Relaxed structures from a DFT study of Ga on Mo's site at the coherent twin boundary on (112) in Mo (Im-3m)

They can include metastable forms and reference structures, such as a clean host or a free molecule. Learned potentials proposed many of the starting structures, and made any amorphous part.

A guest at one site (GaMo167), relaxed in r2SCAN with the slip held:
168
Lattice="0 -8.9119 0 8.1861 4.4559 0 0 0 36.1514" pbc="T T T"
Mo 0.905 -6.684 1.236
Mo 3.638 -6.684 1.236
Mo 0.907 -2.228 1.236
Mo 3.635 -2.228 1.236
Mo 6.362 -2.228 1.234
Mo 6.361 2.228 1.238
Mo 2.727 -4.457 2.521
Mo 5.458 -4.453 2.521
Mo 2.727 0.001 2.521
Mo 5.458 -0.003 2.521
Mo 8.184 0.001 2.523
Mo 8.184 4.455 2.523
Mo 1.823 -6.684 3.807
Mo 1.824 -2.228 3.816
Mo 4.55 -2.228 3.816
Mo 7.281 -2.228 3.807
Mo 4.547 2.228 3.826
Mo 7.279 2.228 3.809
Mo 3.652 -4.463 5.087
Mo 6.378 -4.456 5.095
Mo 0.92 -4.449 5.083
Mo 0.92 -0.006 5.083
Mo 3.652 0.007 5.087
Mo 6.378 0 5.095
Mo 0 -6.684 6.36
Mo 2.71 -6.684 6.386
Mo 2.724 -2.228 6.379
Mo 5.444 -2.228 6.373
Mo 5.471 2.228 6.386
Mo 8.18 2.228 6.38
Mo 4.554 -4.462 7.629
Mo 1.828 -4.448 7.627
Mo 7.295 -4.434 7.648
Mo 1.828 -0.008 7.627
Mo 4.554 0.006 7.629
Mo 7.295 -0.022 7.648
Ga 0.854 -6.684 8.986
Mo 3.64 -6.684 8.986
Mo 0.899 -2.228 8.986
Mo 3.645 -2.228 8.986
Mo 6.286 -2.228 8.986
Mo 6.375 2.228 8.986
Mo 4.554 -4.462 10.343
Mo 1.828 -4.448 10.345
Mo 7.295 -4.434 10.324
Mo 1.828 -0.008 10.345
Mo 4.554 0.006 10.343
Mo 7.295 -0.022 10.324
Mo 0 -6.684 11.612
Mo 2.71 -6.684 11.586
Mo 2.724 -2.228 11.593
Mo 5.444 -2.228 11.599
Mo 5.471 2.228 11.586
Mo 8.18 2.228 11.592
Mo 3.652 -4.463 12.885
Mo 6.378 -4.456 12.877
Mo 0.92 -4.449 12.889
Mo 0.92 -0.006 12.889
Mo 3.652 0.007 12.885
Mo 6.378 0 12.877
Mo 4.547 2.228 14.146
Mo 1.823 -6.684 14.165
Mo 1.824 -2.228 14.156
Mo 4.55 -2.228 14.156
Mo 7.281 -2.228 14.165
Mo 7.279 2.228 14.163
Mo 8.184 0.001 15.449
Mo 8.184 4.455 15.449
Mo 2.727 -4.457 15.451
Mo 5.458 -4.453 15.451
Mo 2.727 0.001 15.451
Mo 5.458 -0.003 15.451
Mo 0.905 -6.684 16.736
Mo 3.638 -6.684 16.736
Mo 0.907 -2.228 16.736
Mo 3.635 -2.228 16.736
Mo 6.362 -2.228 16.738
Mo 6.361 2.228 16.734
Mo 1.816 -4.456 18.021
Mo 4.544 -4.457 18.024
Mo 7.274 -4.456 18.024
Mo 1.816 0 18.021
Mo 4.544 0.001 18.024
Mo 7.274 0 18.024
Mo 2.726 -6.684 19.307
Mo 2.726 -2.228 19.308
Mo 5.455 -2.228 19.306
Mo 8.184 -2.228 19.307
Mo 5.454 2.228 19.308
Mo 8.183 2.228 19.306
Mo 0.908 -4.456 20.594
Mo 3.637 -4.455 20.594
Mo 6.365 -4.456 20.594
Mo 0.908 0 20.594
Mo 3.637 0 20.594
Mo 6.365 0 20.594
Mo 1.814 -6.684 21.884
Mo 1.813 -2.228 21.884
Mo 4.542 -2.228 21.884
Mo 7.27 -2.228 21.884
Mo 4.542 2.228 21.884
Mo 7.27 2.228 21.885
Mo 2.719 -4.457 23.164
Mo 5.448 -4.456 23.164
Mo 8.177 -4.456 23.164
Mo 2.719 0.001 23.164
Mo 5.448 0 23.164
Mo 8.177 0 23.164
Mo 0.917 -6.684 24.452
Mo 3.646 -6.684 24.452
Mo 0.918 -2.228 24.451
Mo 3.646 -2.228 24.451
Mo 6.375 -2.228 24.452
Mo 6.375 2.228 24.451
Mo 1.818 -4.456 25.705
Mo 4.547 -4.456 25.705
Mo 7.276 -4.456 25.705
Mo 1.818 0 25.705
Mo 4.547 0 25.705
Mo 7.276 0 25.705
Mo 0.022 -6.684 27.062
Mo 2.752 -6.684 27.062
Mo 0.021 -2.228 27.062
Mo 2.75 -2.228 27.062
Mo 5.479 -2.228 27.062
Mo 5.48 2.228 27.062
Mo 1.818 -4.456 28.418
Mo 4.547 -4.456 28.418
Mo 7.276 -4.456 28.418
Mo 1.818 0 28.418
Mo 4.547 0 28.418
Mo 7.276 0 28.418
Mo 0.917 -6.684 29.671
Mo 3.646 -6.684 29.671
Mo 0.918 -2.228 29.673
Mo 3.646 -2.228 29.672
Mo 6.375 -2.228 29.672
Mo 6.375 2.228 29.672
Mo 2.719 -4.457 30.959
Mo 5.448 -4.456 30.959
Mo 8.177 -4.456 30.959
Mo 2.719 0.001 30.959
Mo 5.448 0 30.959
Mo 8.177 0 30.959
Mo 1.814 -6.684 32.239
Mo 1.813 -2.228 32.239
Mo 4.542 -2.228 32.239
Mo 7.27 -2.228 32.239
Mo 4.542 2.228 32.24
Mo 7.27 2.228 32.239
Mo 0.908 -4.456 33.529
Mo 3.637 -4.455 33.53
Mo 6.365 -4.456 33.529
Mo 0.908 0 33.529
Mo 3.637 0 33.53
Mo 6.365 0 33.529
Mo 2.726 -6.684 34.816
Mo 2.726 -2.228 34.815
Mo 5.455 -2.228 34.817
Mo 8.184 -2.228 34.817
Mo 5.454 2.228 34.815
Mo 8.183 2.228 34.817
Mo 1.816 -4.456 36.103
Mo 4.544 -4.457 36.1
Mo 7.274 -4.456 36.1
Mo 1.816 0 36.103
Mo 4.544 0.001 36.1
Mo 7.274 0 36.1

A guest at one site (GaMo167), relaxed in r2SCAN with the slip held:
168
Lattice="0 -8.9119 0 8.1861 4.4559 0 0 0 36.1514" pbc="T T T"
Mo 0.906 -6.683 1.238
Mo 3.637 -6.686 1.238
Mo 0.906 -2.229 1.238
Mo 3.637 -2.225 1.238
Mo 6.368 -2.229 1.238
Mo 6.368 2.229 1.238
Mo 2.73 -4.456 2.528
Mo 5.457 -4.456 2.526
Mo 0.002 0 2.522
Mo 2.728 0 2.514
Mo 5.446 0 2.542
Mo 8.182 0 2.521
Mo 1.828 -6.673 3.809
Mo 1.828 -2.239 3.809
Mo 4.561 -2.218 3.812
Mo 7.28 -2.223 3.813
Mo 4.561 2.218 3.812
Mo 7.28 2.223 3.813
Mo 0.915 -4.456 5.093
Mo 3.662 -4.456 5.089
Mo 6.369 -4.456 5.093
Mo 0.907 0 5.058
Mo 3.624 0 5.136
Mo 6.407 0 5.106
Mo 0.018 -6.72 6.4
Mo 2.744 -6.657 6.366
Mo 2.744 -2.255 6.366
Mo 0.018 -2.191 6.4
Mo 5.466 -2.227 6.379
Mo 5.466 2.227 6.379
Mo 1.831 -4.456 7.616
Mo 4.58 -4.456 7.639
Mo 7.263 -4.456 7.64
Ga 1.85 0 7.597
Mo 4.608 0 7.635
Mo 7.301 0 7.638
Mo 0.887 -6.682 9
Mo 3.621 -6.698 8.965
Mo 0.887 -2.23 9
Mo 3.621 -2.214 8.965
Mo 6.356 -2.225 9.001
Mo 6.356 2.225 9.001
Mo 1.808 -4.456 10.329
Mo 4.528 -4.456 10.333
Mo 1.808 0 10.29
Mo 4.557 0 10.348
Mo 7.283 0 10.344
Mo 7.261 -4.456 10.363
Mo 2.72 -6.69 11.597
Mo 2.72 -2.222 11.597
Mo 5.445 -2.227 11.598
Mo 8.175 -2.228 11.591
Mo 5.445 2.227 11.598
Mo 8.175 2.228 11.591
Mo 0.918 -4.456 12.878
Mo 3.636 -4.456 12.868
Mo 6.366 -4.456 12.884
Mo 0.912 0 12.868
Mo 3.634 0 12.867
Mo 6.373 0 12.885
Mo 1.822 -6.684 14.158
Mo 1.822 -2.228 14.158
Mo 4.55 -2.226 14.161
Mo 7.28 -2.23 14.158
Mo 4.55 2.226 14.161
Mo 7.28 2.23 14.158
Mo 2.726 -4.456 15.448
Mo 5.452 -4.456 15.448
Mo 2.722 0 15.448
Mo 5.452 0 15.445
Mo 8.184 0 15.452
Mo 8.184 4.456 15.452
Mo 0.908 -6.684 16.736
Mo 3.637 -6.685 16.736
Mo 0.908 -2.228 16.736
Mo 3.637 -2.227 16.736
Mo 6.367 -2.227 16.739
Mo 6.367 2.227 16.739
Mo 1.821 -4.456 18.022
Mo 4.548 -4.456 18.022
Mo 7.276 -4.456 18.02
Mo 1.821 0 18.021
Mo 4.547 0 18.021
Mo 7.275 0 18.02
Mo 0.003 -6.684 19.306
Mo 2.731 -6.684 19.306
Mo 0.003 -2.228 19.306
Mo 2.731 -2.228 19.306
Mo 5.46 -2.228 19.306
Mo 5.46 2.228 19.306
Mo 0.913 -4.456 20.592
Mo 3.642 -4.456 20.593
Mo 6.371 -4.456 20.594
Mo 0.913 0 20.593
Mo 3.643 0 20.592
Mo 6.372 0 20.593
Mo 1.819 -6.684 21.884
Mo 1.819 -2.228 21.884
Mo 4.547 -2.228 21.884
Mo 7.276 -2.228 21.884
Mo 4.547 2.228 21.884
Mo 7.276 2.228 21.884
Mo 2.724 -4.456 23.163
Mo 5.453 -4.456 23.163
Mo 8.182 -4.456 23.163
Mo 2.724 0 23.164
Mo 5.453 0 23.163
Mo 8.182 0 23.163
Mo 0.922 -6.684 24.45
Mo 3.651 -6.684 24.451
Mo 0.922 -2.228 24.45
Mo 3.651 -2.228 24.451
Mo 6.379 -2.228 24.451
Mo 6.379 2.228 24.451
Mo 1.823 -4.456 25.705
Mo 4.551 -4.456 25.705
Mo 7.28 -4.456 25.705
Mo 1.823 0 25.705
Mo 4.551 0 25.705
Mo 7.28 0 25.706
Mo 0.017 -6.684 27.061
Mo 2.744 -6.684 27.061
Mo 0.017 -2.228 27.061
Mo 2.744 -2.228 27.061
Mo 5.475 -2.228 27.062
Mo 5.475 2.228 27.062
Mo 1.809 -4.456 28.418
Mo 4.538 -4.456 28.419
Mo 7.266 -4.456 28.417
Mo 1.808 0 28.42
Mo 4.539 0 28.417
Mo 7.266 0 28.42
Mo 0.91 -6.684 29.673
Mo 3.639 -6.684 29.672
Mo 0.91 -2.228 29.673
Mo 3.639 -2.227 29.672
Mo 6.367 -2.228 29.673
Mo 6.367 2.228 29.673
Mo 2.712 -4.456 30.961
Mo 5.441 -4.456 30.959
Mo 8.17 -4.456 30.963
Mo 2.714 0 30.96
Mo 5.44 0 30.961
Mo 8.171 0 30.96
Mo 1.808 -6.683 32.239
Mo 1.808 -2.229 32.239
Mo 4.537 -2.229 32.241
Mo 7.265 -2.228 32.239
Mo 4.537 2.229 32.241
Mo 7.265 2.228 32.239
Mo 0.903 -4.456 33.532
Mo 3.632 -4.456 33.529
Mo 6.362 -4.456 33.532
Mo 0.904 0 33.528
Mo 3.631 0 33.532
Mo 6.361 0 33.53
Mo 2.723 -6.685 34.819
Mo 2.723 -2.227 34.819
Mo 5.45 -2.227 34.815
Mo 8.181 -2.228 34.816
Mo 5.45 2.227 34.815
Mo 8.181 2.228 34.816
Mo 1.816 -4.456 36.103
Mo 4.543 -4.456 36.104
Mo 7.27 -4.456 36.1
Mo 1.816 0 36.108
Mo 4.546 0 36.103
Mo 7.268 0 36.107

A guest at one site (GaMo167), relaxed in r2SCAN with the slip held:
168
Lattice="0 -8.9119 0 8.1861 4.4559 0 0 0 36.1514" pbc="T T T"
Mo 0.913 -6.684 1.227
Mo 3.631 -6.684 1.25
Mo 0.912 -2.228 1.24
Mo 3.639 -2.228 1.241
Mo 6.371 -2.228 1.241
Mo 6.367 2.228 1.235
Mo 2.736 -4.464 2.517
Mo 5.454 -4.46 2.521
Mo 0.002 -4.446 2.517
Mo 0.002 -0.01 2.517
Mo 2.736 0.008 2.517
Mo 5.454 0.004 2.521
Mo 1.803 -6.684 3.839
Mo 1.826 -2.228 3.812
Mo 4.539 -2.228 3.813
Mo 7.271 -2.228 3.775
Mo 4.577 2.228 3.823
Mo 7.268 2.228 3.81
Mo 3.645 -4.455 5.087
Mo 0.924 -4.426 5.067
Mo 6.391 -4.424 5.112
Mo 0.924 -0.03 5.067
Mo 3.645 -0.001 5.087
Mo 6.391 -0.032 5.112
Mo 2.75 -6.684 6.363
Mo 2.71 -2.228 6.383
Mo 5.409 -2.228 6.377
Ga 8.179 -2.228 6.379
Mo 5.437 2.228 6.379
Mo 8.166 2.228 6.373
Mo 1.78 -4.486 7.606
Mo 4.531 -4.46 7.637
Mo 7.245 -4.482 7.65
Mo 1.78 0.03 7.606
Mo 4.531 0.004 7.637
Mo 7.245 0.026 7.65
Mo 0.917 -6.684 8.995
Mo 3.631 -6.684 8.988
Mo 0.906 -2.228 8.987
Mo 3.604 -2.228 8.977
Mo 6.358 -2.228 8.959
Mo 6.352 2.228 8.983
Mo 1.838 -4.456 10.337
Mo 4.563 -4.456 10.343
Mo 7.296 -4.456 10.346
Mo 1.838 0 10.337
Mo 4.563 0 10.343
Mo 7.296 0 10.346
Mo 0 -6.684 11.592
Mo 2.727 -6.684 11.594
Mo 2.726 -2.228 11.595
Mo 5.463 -2.228 11.582
Mo 5.458 2.228 11.597
Mo 8.185 2.228 11.585
Mo 0.926 -4.457 12.881
Mo 3.655 -4.453 12.879
Mo 6.384 -4.455 12.879
Mo 0.926 0.001 12.881
Mo 3.655 -0.003 12.879
Mo 6.384 -0.001 12.879
Mo 1.826 -6.684 14.159
Mo 1.826 -2.228 14.159
Mo 4.555 -2.228 14.161
Mo 7.284 -2.228 14.158
Mo 4.554 2.228 14.161
Mo 7.284 2.228 14.16
Mo -0.001 -4.456 15.453
Mo 2.729 -4.456 15.451
Mo 5.457 -4.455 15.452
Mo -0.001 0 15.453
Mo 2.729 0 15.451
Mo 5.457 0 15.452
Mo 0.908 -6.684 16.737
Mo 3.637 -6.684 16.737
Mo 0.908 -2.228 16.738
Mo 3.637 -2.228 16.736
Mo 6.366 -2.228 16.737
Mo 6.365 2.228 16.738
Mo 1.817 -4.455 18.023
Mo 4.546 -4.456 18.022
Mo 7.274 -4.455 18.022
Mo 1.817 0 18.023
Mo 4.546 0 18.022
Mo 7.274 -0.001 18.022
Mo 2.726 -6.684 19.307
Mo 2.726 -2.228 19.307
Mo 5.454 -2.228 19.307
Mo 8.183 -2.228 19.307
Mo 5.454 2.228 19.307
Mo 8.183 2.228 19.307
Mo 0.906 -4.456 20.594
Mo 3.635 -4.456 20.594
Mo 6.364 -4.456 20.594
Mo 0.906 0 20.594
Mo 3.635 0 20.594
Mo 6.364 0 20.594
Mo 1.81 -6.684 21.885
Mo 1.81 -2.228 21.884
Mo 4.538 -2.228 21.885
Mo 7.267 -2.228 21.885
Mo 4.538 2.228 21.885
Mo 7.267 2.228 21.885
Mo 2.714 -4.456 23.164
Mo 5.443 -4.456 23.165
Mo 8.172 -4.456 23.165
Mo 2.714 0 23.164
Mo 5.443 0 23.165
Mo 8.172 0 23.165
Mo 0.911 -6.684 24.451
Mo 3.639 -6.684 24.451
Mo 0.911 -2.228 24.451
Mo 3.64 -2.228 24.451
Mo 6.368 -2.228 24.451
Mo 6.368 2.228 24.452
Mo 1.81 -4.456 25.705
Mo 4.538 -4.456 25.705
Mo 7.267 -4.456 25.705
Mo 1.81 0 25.705
Mo 4.538 0 25.705
Mo 7.267 0.001 25.705
Mo 0.009 -6.684 27.062
Mo 2.739 -6.684 27.062
Mo 0.011 -2.228 27.062
Mo 2.739 -2.228 27.061
Mo 5.468 -2.228 27.062
Mo 5.469 2.228 27.063
Mo 1.819 -4.457 28.417
Mo 4.549 -4.455 28.419
Mo 7.277 -4.455 28.419
Mo 1.819 0.001 28.417
Mo 4.549 -0.001 28.419
Mo 7.277 -0.001 28.419
Mo 0.922 -6.684 29.674
Mo 3.65 -6.684 29.674
Mo 0.92 -2.228 29.673
Mo 3.648 -2.228 29.673
Mo 6.378 -2.228 29.675
Mo 6.378 2.228 29.673
Mo 2.727 -4.455 30.962
Mo 5.453 -4.456 30.961
Mo 2.727 -0.001 30.962
Mo 5.453 0 30.961
Mo 8.184 0.001 30.959
Mo 8.184 4.455 30.959
Mo 1.819 -6.684 32.24
Mo 1.819 -2.228 32.24
Mo 4.55 -2.228 32.242
Mo 7.277 -2.228 32.238
Mo 4.549 2.228 32.24
Mo 7.276 2.228 32.241
Mo 0.917 -4.457 33.531
Mo 3.643 -4.456 33.528
Mo 6.375 -4.457 33.528
Mo 0.917 0.001 33.531
Mo 3.643 0 33.528
Mo 6.375 0.001 33.528
Mo 0.004 -6.684 34.822
Mo 2.737 -6.684 34.82
Mo 0.007 -2.228 34.819
Mo 2.735 -2.228 34.818
Mo 5.461 -2.228 34.815
Mo 5.459 2.228 34.821
Mo 1.825 -4.458 36.103
Mo 4.557 -4.454 36.102
Mo 7.28 -4.455 36.105
Mo 1.825 0.003 36.103
Mo 4.557 -0.002 36.102
Mo 7.28 -0.001 36.105

A guest at one site (GaMo167), relaxed in r2SCAN with the slip held:
168
Lattice="0 -8.9119 0 8.1861 4.4559 0 0 0 36.1514" pbc="T T T"
Ga 0.909 -6.684 1.236
Mo 3.673 -6.684 1.231
Mo 0.91 -2.228 1.235
Mo 3.643 -2.228 1.237
Mo 6.335 -2.228 1.235
Mo 6.361 2.228 1.229
Mo 2.71 -4.486 2.503
Mo 5.455 -4.458 2.523
Mo 2.71 0.03 2.503
Mo 5.455 0.002 2.523
Mo 8.172 0.033 2.531
Mo 8.172 4.423 2.531
Mo 1.83 -6.684 3.836
Mo 1.834 -2.228 3.81
Mo 4.528 -2.228 3.798
Mo 7.303 -2.228 3.777
Mo 4.564 2.228 3.812
Mo 7.277 2.228 3.807
Mo 3.649 -4.452 5.087
Mo 0.916 -4.449 5.09
Mo 6.371 -4.448 5.089
Mo 0.916 -0.007 5.09
Mo 3.649 -0.004 5.087
Mo 6.371 -0.008 5.089
Mo 2.72 -6.684 6.37
Mo 2.723 -2.228 6.374
Mo 5.461 -2.228 6.357
Mo 8.177 -2.228 6.379
Mo 5.452 2.228 6.366
Mo 8.179 2.228 6.368
Mo 1.823 -4.457 7.625
Mo 4.549 -4.456 7.625
Mo 7.278 -4.454 7.627
Mo 1.823 0.001 7.625
Mo 4.549 0 7.625
Mo 7.278 -0.002 7.627
Mo 0.9 -6.684 8.982
Mo 3.631 -6.684 8.984
Mo 0.9 -2.228 8.984
Mo 3.63 -2.228 8.979
Mo 6.356 -2.228 8.981
Mo 6.358 2.228 8.986
Mo 1.825 -4.454 10.341
Mo 4.555 -4.456 10.343
Mo 7.282 -4.456 10.341
Mo 1.825 -0.002 10.341
Mo 4.555 0 10.343
Mo 7.282 0 10.341
Mo 2.723 -6.684 11.593
Mo 2.724 -2.228 11.594
Mo 5.452 -2.228 11.594
Mo 8.18 -2.228 11.594
Mo 5.452 2.228 11.594
Mo 8.181 2.228 11.595
Mo 0.921 -4.455 12.881
Mo 3.649 -4.456 12.881
Mo 6.378 -4.456 12.883
Mo 0.921 0 12.881
Mo 3.649 0 12.881
Mo 6.378 0 12.883
Mo 1.825 -6.684 14.161
Mo 1.825 -2.228 14.161
Mo 4.553 -2.228 14.161
Mo 7.282 -2.228 14.161
Mo 4.553 2.228 14.16
Mo 7.282 2.228 14.161
Mo 0 -4.456 15.452
Mo 2.728 -4.456 15.452
Mo 5.457 -4.456 15.452
Mo 0 0 15.452
Mo 2.728 0 15.452
Mo 5.457 0 15.452
Mo 0.909 -6.684 16.739
Mo 3.638 -6.684 16.739
Mo 0.909 -2.228 16.739
Mo 3.637 -2.228 16.739
Mo 6.366 -2.228 16.739
Mo 6.367 2.228 16.738
Mo 1.819 -4.456 18.024
Mo 4.548 -4.456 18.024
Mo 7.277 -4.456 18.023
Mo 1.819 0 18.024
Mo 4.548 0 18.024
Mo 7.277 0 18.023
Mo 0 -6.684 19.308
Mo 2.729 -6.684 19.308
Mo 0.001 -2.228 19.308
Mo 2.729 -2.228 19.308
Mo 5.458 -2.228 19.308
Mo 5.458 2.228 19.308
Mo 0.91 -4.456 20.595
Mo 3.639 -4.456 20.595
Mo 6.368 -4.456 20.595
Mo 0.91 0 20.595
Mo 3.639 0 20.595
Mo 6.368 0 20.595
Mo 1.814 -6.684 21.886
Mo 1.814 -2.228 21.886
Mo 4.542 -2.228 21.886
Mo 7.271 -2.228 21.886
Mo 4.542 2.228 21.886
Mo 7.271 2.228 21.886
Mo 2.718 -4.456 23.166
Mo 5.447 -4.456 23.165
Mo 8.176 -4.456 23.165
Mo 2.718 0 23.166
Mo 5.447 0 23.165
Mo 8.176 0 23.165
Mo 0.913 -6.684 24.453
Mo 3.643 -6.684 24.452
Mo 0.914 -2.228 24.453
Mo 3.643 -2.228 24.452
Mo 6.371 -2.228 24.453
Mo 6.372 2.228 24.453
Mo 1.813 -4.455 25.707
Mo 4.542 -4.456 25.706
Mo 7.27 -4.456 25.707
Mo 1.813 -0.001 25.707
Mo 4.542 0 25.706
Mo 7.27 0 25.707
Mo 0.009 -6.684 27.063
Mo 2.736 -6.684 27.062
Mo 0.009 -2.228 27.065
Mo 2.739 -2.228 27.063
Mo 5.468 -2.228 27.064
Mo 5.466 2.228 27.063
Mo 1.814 -4.457 28.421
Mo 4.542 -4.457 28.416
Mo 7.272 -4.457 28.419
Mo 1.814 0.001 28.421
Mo 4.542 0.001 28.416
Mo 7.272 0.001 28.419
Mo 0.913 -6.684 29.678
Mo 3.646 -6.684 29.677
Mo 0.917 -2.228 29.675
Mo 3.645 -2.228 29.674
Mo 6.37 -2.228 29.672
Mo 6.37 2.228 29.679
Mo 2.722 -4.458 30.962
Mo 5.452 -4.454 30.963
Mo 8.177 -4.455 30.964
Mo 2.722 0.002 30.962
Mo 5.452 -0.002 30.963
Mo 8.177 -0.001 30.964
Mo 1.816 -6.684 32.234
Mo 1.816 -2.228 32.246
Mo 4.542 -2.228 32.248
Mo 7.274 -2.228 32.245
Mo 7.272 2.228 32.241
Mo 4.534 2.228 32.255
Mo 3.645 -4.464 33.527
Mo 6.365 -4.461 33.529
Mo 0.913 -4.448 33.527
Mo 0.913 -0.008 33.527
Mo 3.645 0.008 33.527
Mo 6.365 0.005 33.529
Mo 2.706 -6.684 34.849
Mo 2.733 -2.228 34.821
Mo 5.446 -2.228 34.815
Mo 8.178 -2.228 34.787
Mo 5.482 2.228 34.826
Mo 8.177 2.228 34.815
Mo 4.551 -4.454 36.096
Mo 1.832 -4.426 36.086
Mo 7.297 -4.425 36.118
Mo 1.832 -0.03 36.086
Mo 4.551 -0.002 36.096
Mo 7.297 -0.031 36.118

A guest at one site (GaMo167), relaxed in r2SCAN with the slip held:
168
Lattice="0 -8.9119 0 8.1861 4.4559 0 0 0 36.1514" pbc="T T T"
Mo 0.896 -6.652 1.247
Mo 3.617 -6.715 1.216
Mo 0.896 -2.259 1.247
Mo 3.617 -2.197 1.216
Mo 6.364 -2.226 1.235
Mo 6.364 2.226 1.235
Mo 2.737 -4.456 2.52
Mo 5.431 -4.456 2.508
Mo 0.021 0 2.488
Mo 2.732 0 2.547
Mo 5.467 0 2.52
Mo 8.182 0 2.516
Mo 1.82 -6.677 3.811
Mo 1.82 -2.235 3.811
Mo 4.554 -2.232 3.808
Mo 7.273 -2.235 3.811
Mo 4.554 2.232 3.808
Mo 7.273 2.235 3.811
Mo 0.915 -4.456 5.081
Mo 3.646 -4.456 5.085
Mo 6.384 -4.456 5.072
Mo 0.915 0 5.091
Mo 3.648 0 5.081
Mo 6.376 0 5.08
Mo 2.72 -6.684 6.371
Mo 2.72 -2.228 6.371
Mo 5.445 -2.228 6.373
Mo 8.176 -2.23 6.373
Mo 5.445 2.228 6.373
Mo 8.176 2.23 6.373
Mo 1.821 -4.456 7.627
Mo 4.555 -4.456 7.623
Mo 7.278 -4.456 7.625
Mo 1.826 0 7.619
Mo 4.551 0 7.631
Mo 7.277 0 7.628
Mo 0.9 -6.685 8.984
Mo 3.629 -6.683 8.986
Mo 0.9 -2.227 8.984
Mo 3.629 -2.229 8.986
Mo 6.359 -2.227 8.987
Mo 6.359 2.227 8.987
Mo 1.827 -4.456 10.342
Mo 4.554 -4.456 10.34
Mo 7.283 -4.456 10.342
Mo 1.827 0 10.34
Mo 4.557 0 10.342
Mo 7.287 0 10.343
Mo 2.725 -6.685 11.594
Mo 2.725 -2.227 11.594
Mo 5.454 -2.228 11.596
Mo 8.182 -2.228 11.595
Mo 5.454 2.228 11.596
Mo 8.182 2.228 11.595
Mo 0.922 -4.456 12.883
Mo 3.65 -4.456 12.882
Mo 6.378 -4.456 12.882
Mo 0.921 0 12.882
Mo 3.649 0 12.883
Mo 6.378 0 12.883
Mo 1.825 -6.684 14.161
Mo 1.825 -2.228 14.161
Mo 4.554 -2.228 14.162
Mo 7.283 -2.228 14.162
Mo 4.554 2.228 14.162
Mo 7.283 2.228 14.162
Mo 0 -4.456 15.452
Mo 2.728 -4.456 15.453
Mo 5.457 -4.456 15.453
Mo 0 0 15.452
Mo 2.728 0 15.453
Mo 5.457 0 15.452
Mo 0.909 -6.684 16.739
Mo 3.638 -6.684 16.739
Mo 0.909 -2.228 16.739
Mo 3.638 -2.228 16.739
Mo 6.367 -2.228 16.739
Mo 6.367 2.228 16.739
Mo 1.819 -4.456 18.024
Mo 4.548 -4.456 18.024
Mo 7.276 -4.456 18.024
Mo 1.819 0 18.024
Mo 4.548 0 18.024
Mo 7.277 0 18.024
Mo 0 -6.684 19.309
Mo 2.729 -6.684 19.308
Mo 0 -2.228 19.309
Mo 2.729 -2.228 19.308
Mo 5.458 -2.228 19.308
Mo 5.458 2.228 19.308
Mo 0.91 -4.456 20.595
Mo 3.639 -4.456 20.595
Mo 6.367 -4.456 20.595
Mo 0.91 0 20.595
Mo 3.639 0 20.595
Mo 6.367 0 20.595
Mo 1.813 -6.684 21.886
Mo 1.813 -2.228 21.886
Mo 4.542 -2.228 21.886
Mo 7.271 -2.228 21.886
Mo 4.542 2.228 21.886
Mo 7.271 2.228 21.886
Mo 2.717 -4.456 23.165
Mo 5.446 -4.456 23.165
Mo 8.175 -4.456 23.165
Mo 2.717 0 23.166
Mo 5.446 0 23.166
Mo 8.175 0 23.165
Mo 0.913 -6.685 24.453
Mo 3.642 -6.683 24.453
Mo 0.913 -2.227 24.453
Mo 3.642 -2.228 24.453
Mo 6.37 -2.228 24.452
Mo 6.37 2.228 24.452
Mo 1.811 -4.456 25.705
Mo 4.538 -4.456 25.705
Mo 7.267 -4.456 25.706
Mo 1.812 0 25.708
Mo 4.542 0 25.706
Mo 7.27 0 25.707
Mo 0.01 -6.683 27.061
Mo 2.738 -6.685 27.064
Mo 0.01 -2.229 27.061
Mo 2.738 -2.227 27.064
Mo 5.466 -2.229 27.061
Mo 5.466 2.229 27.061
Mo 1.817 -4.456 28.421
Mo 4.547 -4.456 28.419
Mo 7.274 -4.456 28.416
Mo 1.812 0 28.428
Mo 4.546 0 28.422
Mo 7.269 0 28.424
Mo 0.918 -6.684 29.677
Mo 3.648 -6.686 29.674
Mo 0.918 -2.228 29.677
Mo 3.648 -2.226 29.674
Mo 6.379 -2.228 29.675
Mo 6.379 2.228 29.675
Mo 2.723 -4.456 30.967
Mo 5.449 -4.456 30.967
Mo 8.177 -4.456 30.967
Mo 2.724 0 30.957
Mo 5.44 0 30.976
Mo 8.178 0 30.962
Mo 1.818 -6.677 32.236
Mo 1.818 -2.235 32.236
Mo 4.551 -2.221 32.237
Mo 7.27 -2.224 32.239
Mo 4.551 2.221 32.237
Mo 7.27 2.224 32.239
Mo 0.901 -4.456 33.528
Mo 3.643 -4.456 33.532
Mo 6.358 -4.456 33.528
Mo 0.906 0 33.5
Mo 6.394 0 33.54
Mo 3.617 0 33.56
Mo 0.021 -6.715 34.832
Mo 2.743 -6.652 34.8
Mo 2.743 -2.259 34.8
Mo 0.021 -2.197 34.832
Mo 5.461 -2.23 34.812
Mo 5.461 2.23 34.812
Mo 1.819 -4.456 36.1
Mo 4.553 -4.456 36.102
Mo 7.244 -4.456 36.102
Ga 1.819 0 36.1
Mo 4.58 0 36.097
Mo 7.272 0 36.097
